Relaxed point defects in CuIn3As2Se2 (P-4m2)

Each is one defect in a periodic cell, named by the atoms that it adds and removes. Nearby atoms may have rearranged, and its site needn't be the most stable one. Unless it was free, the lattice is the bulk crystal's, which may come from another functional.

One interstitial In atom (As16Cu8In25Se16, charge +3), relaxed in r2SCAN+rVV10:
65
Lattice="-8.4482 -8.4482 0 8.4482 -8.4482 0 0 -8.4482 11.7306" pbc="T T T"
Cu -0.01 -8.465 0
Cu -0.008 -12.824 0.129
Cu 0.012 -4.335 0.054
In -0.141 -15.249 1.211
Se 2.181 -12.697 1.209
Se -6.207 -8.354 1.231
Se -2.13 -8.414 1.169
Se 2.086 -8.422 1.193
Se -2.114 -4.206 1.184
Se 2.129 -4.228 1.185
Se -2.182 -12.729 1.27
Se 6.089 -8.289 1.351
In -2.086 -6.317 2.744
In -6.341 -10.592 2.761
In 6.378 -10.568 2.775
In -2.066 -10.499 2.753
In 2.123 -10.523 2.756
In 2.059 -6.32 2.76
In 2.364 -14.648 2.975
In -2.463 -14.652 3.111
As -0.016 -14.777 4.231
As -4.202 -10.545 4.24
As 0.022 -18.983 4.292
As 4.247 -10.562 4.259
As 0.025 -10.54 4.278
As -0.017 -6.313 4.311
As 4.397 -14.797 4.471
As -4.499 -14.766 4.576
In 0.008 -16.884 5.845
In -8.443 -12.654 5.845
In 0.004 -12.637 5.826
In 0.013 -8.431 5.831
In 4.255 -12.6 5.887
In -4.234 -12.537 5.925
In 4.241 -8.555 5.927
In -4.248 -8.538 5.91
As -2.071 -16.918 7.425
As 2.086 -16.921 7.437
As -2.082 -12.66 7.396
As 2.115 -12.689 7.367
As -6.354 -12.568 7.42
As 6.365 -12.619 7.413
As -2.094 -8.501 7.378
As 2.104 -8.512 7.409
In -6.113 -14.761 8.754
In 6.205 -14.8 8.802
In -2.049 -14.779 8.911
In 2.109 -14.78 8.915
In 2.13 -10.621 8.94
In -2.067 -19.009 9.006
In 2.075 -18.989 9.049
In -2.089 -10.561 8.955
Se 0.056 -23.214 10.212
Se -4.216 -19.013 10.523
Se 4.251 -18.979 10.532
Se 0.029 -14.822 10.506
Se -4.164 -14.741 10.477
Se 4.224 -14.746 10.488
Se 0.026 -10.662 10.531
Se -0.009 -19.106 10.664
Cu -7.817 -16.935 11.078
Cu -4.154 -16.868 11.59
Cu 4.13 -16.851 11.641
Cu 4.228 -12.665 11.706
Cu -4.183 -12.648 11.672

One interstitial In atom (As16Cu8In25Se16, charge +1), loosely relaxed in r2SCAN+rVV10:
65
Lattice="-8.4482 -8.4482 0 8.4482 -8.4482 0 0 -8.4482 11.7306" pbc="T T T"
Cu 0.005 -8.422 0.007
Cu 0.023 -4.3 0.028
In 0.015 -14.839 1.136
Se -2.16 -12.65 1.248
Se 2.186 -12.59 1.215
Se -6.261 -8.539 1.206
Se 6.273 -8.476 1.241
Se -2.096 -8.424 1.199
Se 2.113 -8.415 1.178
Se -2.089 -4.254 1.196
Se 2.13 -4.253 1.188
In 2.069 -6.337 2.744
In -6.311 -10.634 2.776
In 6.397 -10.618 2.777
In -2.055 -10.508 2.779
In 2.139 -10.481 2.769
In -2.079 -6.338 2.775
In 2.222 -14.774 2.898
In -2.245 -14.774 2.986
As 0.04 -18.983 4.322
As -4.186 -10.573 4.268
As 0.042 -10.578 4.319
As 4.264 -10.546 4.266
As 0.007 -6.332 4.327
As -4.356 -14.786 4.407
As 0.002 -14.779 4.436
As 4.305 -14.789 4.373
In -8.428 -12.658 5.849
In 4.218 -12.619 5.839
In 0.02 -8.456 5.845
In 0.013 -16.903 5.941
In 0.016 -12.656 5.943
In -4.2 -12.621 5.874
In -4.235 -8.506 5.85
In 4.254 -8.502 5.878
As -2.114 -16.896 7.442
As 2.148 -16.918 7.439
As -2.118 -12.665 7.435
As -6.314 -12.623 7.393
As 2.155 -12.65 7.431
As 6.337 -12.628 7.356
As -2.112 -8.481 7.357
As 2.135 -8.492 7.389
In -6.166 -14.782 8.81
In 6.213 -14.778 8.794
In -2.135 -19.016 8.948
In 2.133 -14.781 8.932
In -2.143 -10.546 8.942
In 2.143 -19.013 8.989
In -2.089 -14.776 8.964
In 2.149 -10.554 8.978
Se 0.019 -23.241 10.163
Se -4.204 -19.011 10.547
Se -0.006 -18.944 10.493
Se -4.199 -14.79 10.531
Se 0.033 -14.8 10.499
Se 4.245 -14.782 10.508
Se -0.005 -10.689 10.476
Se 4.244 -19.016 10.556
Cu 0.017 -20.98 11.687
Cu -4.183 -16.905 11.717
Cu 4.219 -16.887 11.696
Cu -4.188 -12.685 11.729
Cu 4.236 -12.683 11.709
Cu -0.004 -8.672 11.659

One interstitial In atom (As16Cu8In25Se16, charge -1), loosely relaxed in r2SCAN+rVV10:
65
Lattice="-8.4482 -8.4482 0 8.4482 -8.4482 0 0 -8.4482 11.7306" pbc="T T T"
Cu 0.062 -8.385 0.008
Cu -4.145 -4.253 0.009
Cu 0.064 -4.285 0.007
In -0.042 -14.799 1.126
Se 2.212 -12.535 1.19
Se -6.228 -8.583 1.189
Se -2.054 -8.365 1.194
Se 2.168 -8.409 1.166
Se -2.046 -4.309 1.2
Se 2.171 -4.265 1.165
Se -2.128 -12.536 1.268
Se 6.314 -8.596 1.263
In 2.061 -6.336 2.721
In 2.177 -14.776 2.82
In 6.35 -10.69 2.782
In -6.345 -10.65 2.753
In 2.106 -10.469 2.757
In -2.103 -10.433 2.776
In -2.093 -6.339 2.82
In -2.192 -14.788 2.934
As 0.025 -19.006 4.329
As -4.225 -10.557 4.278
As 0.022 -10.57 4.324
As 4.227 -10.566 4.281
As 0.029 -6.341 4.344
As -4.326 -14.786 4.357
As 4.247 -14.786 4.356
As 0.038 -14.791 4.486
In -4.186 -12.634 5.844
In 4.273 -8.488 5.847
In 0.021 -16.922 5.941
In -8.424 -12.665 5.855
In 0.01 -12.656 5.933
In 4.206 -12.638 5.855
In -4.24 -8.488 5.854
In 0.034 -8.467 5.854
As -2.11 -16.909 7.44
As -2.117 -12.662 7.434
As -6.297 -12.627 7.385
As 6.341 -12.645 7.365
As -2.102 -8.477 7.361
As 2.159 -8.498 7.385
As 2.153 -16.927 7.459
As 2.144 -12.649 7.451
In -6.194 -14.786 8.806
In 6.197 -14.787 8.81
In -2.195 -19.026 8.944
In -2.13 -14.782 8.944
In 2.119 -14.784 8.948
In -2.2 -10.545 8.937
In 2.119 -19.027 9.002
In 2.122 -10.551 8.995
Se 0.014 -23.233 10.173
Se -0.048 -18.902 10.478
Se -4.22 -14.787 10.534
Se -0.004 -14.783 10.477
Se 4.245 -14.794 10.536
Se -0.049 -10.673 10.465
Se -4.234 -19.005 10.575
Se 4.216 -19.038 10.576
Cu -4.155 -21.135 11.713
Cu 0.043 -20.913 11.703
Cu -4.145 -16.888 11.717
Cu 4.284 -16.908 11.702
Cu 0.052 -8.69 11.724

One interstitial In atom (As16Cu8In25Se16, atomic moments summing to 0.6 μB), loosely relaxed in r2SCAN+rVV10:
65
Lattice="-8.4482 -8.4482 0 8.4482 -8.4482 0 0 -8.4482 11.7306" pbc="T T T"
Cu 0.038 -8.395 0.013
Cu -4.164 -4.251 0.005
Cu 0.05 -4.29 0.016
In -0.005 -14.803 1.131
Se -2.143 -12.594 1.244
Se 2.201 -12.562 1.204
Se -6.244 -8.563 1.199
Se 6.298 -8.534 1.247
Se -2.069 -8.398 1.199
Se 2.146 -8.411 1.174
Se -2.064 -4.281 1.194
Se 2.153 -4.264 1.182
In 2.062 -6.34 2.74
In 6.375 -10.651 2.775
In -6.322 -10.642 2.765
In -2.075 -10.478 2.775
In 2.125 -10.475 2.763
In -2.093 -6.338 2.792
In -2.218 -14.78 2.949
In 2.192 -14.782 2.868
As 0.034 -18.996 4.323
As -4.2 -10.572 4.275
As 0.034 -10.575 4.322
As 4.248 -10.556 4.272
As 0.01 -6.337 4.335
As -4.337 -14.79 4.381
As 4.273 -14.791 4.366
As 0.01 -14.783 4.468
In 4.211 -12.628 5.845
In 0.023 -8.461 5.849
In 0.012 -16.916 5.94
In -8.426 -12.661 5.851
In 0.013 -12.653 5.943
In -4.192 -12.633 5.863
In -4.241 -8.502 5.853
In 4.258 -8.499 5.864
As -2.116 -16.905 7.442
As 2.146 -16.92 7.448
As -2.118 -12.663 7.44
As -6.307 -12.626 7.389
As 2.151 -12.647 7.444
As 6.338 -12.638 7.359
As -2.109 -8.481 7.361
As 2.142 -8.492 7.389
In -6.182 -14.783 8.812
In 6.208 -14.782 8.802
In -2.165 -19.024 8.945
In 2.123 -14.781 8.941
In -2.17 -10.545 8.946
In 2.131 -19.018 8.991
In -2.111 -14.781 8.955
In 2.134 -10.549 8.987
Se 0.016 -23.225 10.17
Se -0.026 -18.91 10.482
Se -4.21 -14.797 10.535
Se 0.013 -14.789 10.489
Se 4.244 -14.794 10.516
Se -0.025 -10.675 10.474
Se -4.218 -19.008 10.558
Se 4.228 -19.035 10.564
Cu 0.034 -20.933 11.685
Cu -4.159 -16.901 11.727
Cu 4.25 -16.905 11.695
Cu 4.256 -12.688 11.7
Cu 0.025 -8.668 11.69

One interstitial In atom (As16Cu8In25Se16, charge +2, atomic moments summing to 0.7 μB), relaxed in r2SCAN+rVV10:
65
Lattice="-8.4482 -8.4482 0 8.4482 -8.4482 0 0 -8.4482 11.7306" pbc="T T T"
Cu -0.033 -12.798 0.078
Cu 0.011 -4.313 0.06
In -0.169 -15.275 1.154
Se 2.148 -12.665 1.2
Se -6.156 -8.434 1.206
Se -2.09 -8.41 1.195
Se 2.064 -8.425 1.201
Se -2.115 -4.215 1.194
Se 2.131 -4.242 1.184
Se -2.181 -12.702 1.285
Se 6.028 -8.338 1.385
In -6.323 -10.607 2.756
In 6.372 -10.578 2.785
In -2.062 -10.502 2.766
In 2.129 -10.527 2.76
In -2.112 -6.316 2.769
In 2.054 -6.326 2.761
In 2.235 -14.687 2.905
In -2.397 -14.664 3.107
As 0.033 -18.965 4.293
As -0.028 -14.758 4.342
As 0.033 -10.552 4.298
As 4.245 -10.567 4.272
As -4.196 -10.549 4.252
As -0.025 -6.313 4.316
As 4.3 -14.792 4.406
As -4.47 -14.758 4.541
In -8.438 -12.642 5.833
In 0.021 -8.436 5.833
In 0.018 -16.88 5.887
In 0.007 -12.631 5.889
In 4.228 -12.624 5.867
In -4.226 -12.547 5.92
In -4.249 -8.511 5.878
In 4.25 -8.539 5.903
As -2.084 -16.91 7.431
As 2.114 -16.915 7.445
As -2.1 -12.652 7.426
As 2.128 -12.668 7.405
As -6.347 -12.56 7.41
As 6.351 -12.625 7.38
As -2.102 -8.497 7.359
As 2.123 -8.507 7.401
In -6.092 -14.754 8.74
In 6.228 -14.799 8.79
In -2.048 -14.779 8.933
In 2.123 -14.776 8.929
In -2.083 -19.014 8.977
In 2.089 -18.984 9.046
In 2.15 -10.595 8.965
In -2.111 -10.543 8.962
Se 0.082 -23.206 10.156
Se -4.194 -19.014 10.535
Se 4.243 -18.991 10.55
Se 0.038 -14.81 10.513
Se 4.246 -14.755 10.487
Se -4.162 -14.748 10.492
Se 0.018 -10.651 10.525
Se -0.019 -19.087 10.616
Cu -7.757 -16.93 11.045
Cu -4.107 -16.875 11.623
Cu 4.104 -16.855 11.649
Cu -0.007 -16.92 11.708
Cu -4.206 -12.657 11.712
Cu 4.235 -12.673 11.713
